Relaxed structures: amorphous Ta72Zr23Nb5 oxide

A learned potential made each cell by melting and quenching, and DFT then relaxed it at 0 K.

A cell of the glass, with its volume free (NbO69Ta21Zr7), relaxed in r2SCAN+rVV10:
98
Lattice="10.9743 0 0 0 10.9743 0 0 0 10.9743" pbc="T T T"
O 2.459 3.954 0.022
O 8.804 7.008 0.213
O 2.514 7.158 0.189
Ta 10.015 9.934 0.189
O 5.241 7.724 0.287
Zr 7.162 8.317 0.44
O 3.956 1.897 0.541
O 3.515 9.841 0.598
O 6.268 1.146 0.654
O 0.37 6.078 0.715
O 9.518 3.38 0.933
O 0.343 8.803 0.913
Ta 8.957 5.186 0.998
O 9.424 0.73 1.078
O 0.943 2 1.181
Zr 4.463 0.189 1.638
Ta 2.519 2.922 1.574
O 7.204 5.17 1.577
O 6.156 9.887 1.596
Ta 7.65 0.23 1.757
Ta 1.957 6.128 1.968
O 8.962 9.512 2.038
O 3.85 6.025 2.111
O 1.666 4.366 2.549
O 7.35 7.655 2.474
O 2.769 1.093 2.711
O 9.866 5.348 2.713
Zr 5.72 6.278 2.702
O 4.152 3.372 2.792
O 7.547 1.725 2.904
O 1.484 7.159 3.398
O 7.376 10.384 3.739
O 4.573 10.763 3.714
O 5.1 7.963 3.755
Ta 8.536 8.622 3.793
O 5.733 5.269 4.386
O 10.324 8.877 4.428
O 2.174 9.62 4.427
Ta 9.726 5.321 4.549
O 8.627 6.866 4.535
Ta 2.644 0.538 4.558
Ta 4.336 3.689 4.607
Ta 5.592 9.451 4.689
O 1.007 1.296 4.928
Zr 7.351 1.432 4.875
O 2.786 4.722 4.983
O 6.118 2.98 5.089
O 8.248 4.308 5.08
O 3.658 2.042 5.187
O 10.956 3.905 5.181
Ta 1.049 8.29 5.182
O 7.325 8.777 5.406
O 9.174 1.426 5.581
O 0.043 6.452 5.587
O 5.939 0.286 5.875
O 2.598 7.035 6.146
Ta 10.793 2.086 6.342
Ta 6.745 4.656 6.291
Zr 1.389 5.024 6.291
O 4.961 8.917 6.421
O 4.784 4.511 6.654
O 5.989 6.576 6.748
O 3.149 10.954 6.657
O 0.996 9.144 6.806
O 1.45 3.149 7.185
Ta 4 6.307 7.187
O 7.062 3.063 7.347
O 8.768 7.883 7.282
Ta 6.96 8.211 7.4
O 0.225 0.698 7.497
O 9.812 3.294 7.478
Nb 4.967 10.788 7.535
O 8.021 5.33 7.65
O 2.65 5.147 8.001
O 6.648 9.943 8.033
Zr 1.724 10.549 8.23
O 5.479 1.215 8.683
Ta 8.371 3.487 8.709
O 4.235 7.248 8.749
O 0.114 6.436 8.917
O 4.009 9.872 8.938
O 2.47 1.424 8.98
Ta 2.283 3.268 9.023
Zr 9.056 6.767 8.964
O 4.207 3.48 9.322
O 7.13 7.63 9.259
O 1.85 8.793 9.454
O 8.982 1.945 9.594
O 0.471 3.179 9.711
O 10.075 8.634 9.692
O 9.006 4.895 9.937
O 6.824 3.485 10.048
O 0.137 0.196 10.217
Ta 5.411 2.334 10.174
Ta 3.739 8.422 10.31
Ta 0.66 7.516 10.382
O 8.042 10.003 10.777
Ta 10.468 2.065 10.877

A cell of the glass, with its volume free (NbO69Ta21Zr7), relaxed in r2SCAN+rVV10:
98
Lattice="11.0695 0 0 0 11.0695 0 0 0 11.0695" pbc="T T T"
O 4.227 0.103 0.019
O 10.339 0.694 0.017
O 5.455 4.692 0.064
Ta 6.151 0.409 0.215
Ta 0.597 5.981 0.235
Ta 4.086 6.036 0.166
O 4.941 7.669 0.422
O 1.373 4.065 0.513
O 1.998 10.101 0.464
Ta 9.222 2.009 0.872
Zr 3.862 9.276 0.963
O 8.456 7.544 1.139
Ta 0.131 10.252 1.099
O 10.208 5.06 1.229
O 7.701 0.926 1.263
O 7.83 3.509 1.341
O 9.25 10.047 1.553
O 5.647 10.238 1.713
O 0.152 8.47 1.825
O 3.776 5.676 2.019
Zr 8.373 5.499 2.062
O 10.441 2.631 2.169
O 1.093 6.014 2.207
Ta 0.659 4.053 2.479
O 0.451 0.13 2.567
Ta 8.81 8.711 2.748
O 2.266 3.177 2.792
O 6.498 5.884 2.78
O 3.533 8.738 2.798
O 4.478 0.982 3.283
O 9.453 6.847 3.408
Ta 4.876 5.545 3.532
O 7.152 9.141 3.47
Zr 0.448 7.519 3.697
Ta 5.765 10.582 3.687
O 8.705 4.501 3.866
O 4.756 3.779 4.007
O 10.067 9.242 4.115
Ta 3.317 2.236 4.155
O 0.232 4.628 4.238
O 1.522 9.181 4.399
O 1.854 1.168 4.52
O 6.952 0.495 4.65
O 2.18 6.689 4.609
Ta 3.294 8.403 4.735
Zr 0.224 10.961 4.687
O 4.654 6.966 4.765
O 9.533 0.923 5.014
O 4.719 9.753 4.957
O 2.543 3.965 5.304
Ta 9.524 5.392 5.275
O 10.975 6.723 5.578
O 4.107 1.776 5.879
Nb 1.527 5.263 5.992
O 8.127 6.681 5.972
Ta 8.089 0.993 6.244
O 6.764 2.39 6.456
O 2.917 8.766 6.603
O 0.479 0.106 6.662
O 8.545 4.402 6.655
O 10.939 4.516 6.704
O 5.581 5.454 7.131
O 2.876 6.268 7.207
Ta 5.207 1.624 7.304
O 8.862 10.49 7.312
O 6.5 0.124 7.375
Ta 7.409 5.83 7.511
O 9.158 1.964 7.576
O 5.496 8.683 7.56
O 2.24 3.949 7.853
Ta 3.972 4.88 8.15
Ta 3.873 8.084 8.069
Zr 10.569 0.455 8.223
O 3.873 0.502 8.313
O 4.817 3.171 8.307
Zr 7.318 9.472 8.294
Zr 9.71 3.869 8.376
O 9.166 5.95 8.677
O 0.205 2.417 8.808
O 7.385 4.196 8.778
O 7.204 7.344 8.777
O 4.441 6.524 9.188
O 0.999 10.623 9.219
O 3.425 9.131 9.547
O 0.25 4.887 9.614
O 8.844 9.043 9.611
Ta 2.736 0.032 9.722
Ta 1.617 3.448 9.673
O 3.265 4.578 9.967
O 6.642 10.332 9.976
Ta 8.736 7.24 10.175
O 2.323 1.8 10.291
O 9.025 2.953 10.296
O 6.181 2.089 10.445
O 10.61 7.286 10.474
Ta 7.053 3.861 10.622
O 7.869 5.608 10.972
O 2.307 6.817 11.049

A cell of the glass, with its volume free (NbO69Ta21Zr7), relaxed in r2SCAN+rVV10:
98
Lattice="10.9393 0 0 0 10.9393 0 0 0 10.9393" pbc="T T T"
O 8.988 5.381 0.072
O 5.269 8.073 0.261
Ta 9.532 7.109 0.83
O 1.41 0.946 0.878
Ta 1.554 5.603 0.859
Ta 0.29 10.343 0.927
O 8.722 2.544 1.272
O 0.142 4.256 1.301
O 4.99 5.535 1.269
O 4.548 3.002 1.534
O 2.757 6.961 1.498
Ta 2.654 2.108 1.71
O 10.791 8.523 1.74
Ta 4.784 7.504 1.949
O 2.452 4.238 2.157
O 10.277 0.52 2.458
O 3.663 9.008 2.465
O 3.495 0.744 2.554
O 8.957 6.607 2.557
O 0.769 6.166 2.791
O 7.561 0.242 2.861
Ta 4.625 4.407 2.87
O 6.224 8.238 2.901
Ta 8.739 1.702 2.994
O 1.217 2.239 3.144
Zr 1.751 8.04 3.077
O 1.416 10.117 3.114
O 9.829 3.363 3.477
Ta 0.477 4.27 3.467
O 4.256 6.234 3.635
O 6.27 4.273 3.735
O 8.817 9.005 3.722
Ta 7.116 9.691 4.045
O 5.382 10.71 4.038
Ta 0.607 0.606 4.089
O 3.701 3.292 4.139
Ta 3.627 10.326 4.075
Ta 9.732 7.324 4.22
O 7.733 2.372 4.64
O 0.419 8.116 4.588
O 9.727 1.002 4.653
O 3.081 8.483 4.729
O 10.485 5.508 4.837
O 2.444 0.753 4.875
O 1.385 3.842 5.104
O 5.963 8.574 5.501
Ta 6.79 3.904 5.604
Zr 4.572 7.075 5.586
O 7.525 10.727 5.666
O 8.765 7.44 5.756
Ta 3.175 3.487 5.968
O 0.504 10.877 5.98
O 6.142 5.8 6.08
O 5.078 3.324 6.214
O 8.367 4.787 6.174
O 3.915 10.404 6.244
Ta 8.748 1.444 6.345
O 3.24 5.359 6.3
O 10.099 2.707 6.697
Zr 10.47 4.707 6.779
Ta 2.151 0.047 6.92
O 2.556 2.007 7.02
O 7.418 2.607 7.079
Zr 5.936 10.045 7.072
Zr 7.847 6.62 7.34
O 4.077 7.211 7.505
O 1.34 4.145 7.775
O 7.595 8.932 7.817
O 1.954 9.299 7.782
O 5.79 0.91 7.862
O 8.733 0.541 8.005
O 1.202 6.605 8.014
O 9.495 5.822 8.1
Nb 2.862 5.68 8.306
O 3.546 3.674 8.496
O 1.576 0.755 8.697
O 5.022 9.362 8.711
O 6.614 6.885 8.911
O 10.321 8.709 8.854
Ta 7.069 1.679 9.019
Ta 1.853 2.611 8.989
Ta 1.173 8.259 9.111
O 4.59 5.621 9.396
Ta 4.955 7.633 9.365
Zr 8.616 9.729 9.354
O 8.534 2.974 9.493
O 2.922 7.35 9.652
O 0.225 2.999 9.912
O 5.957 2.857 9.965
O 7.277 0.207 10.11
O 2.299 4.886 10.259
Zr 4.473 3.956 10.492
O 2.958 2.458 10.636
O 1.422 9.36 10.689
O 9.93 10.753 10.708
O 0.329 6.753 10.837
Ta 9.587 3.593 10.869
O 8.437 8.281 10.927
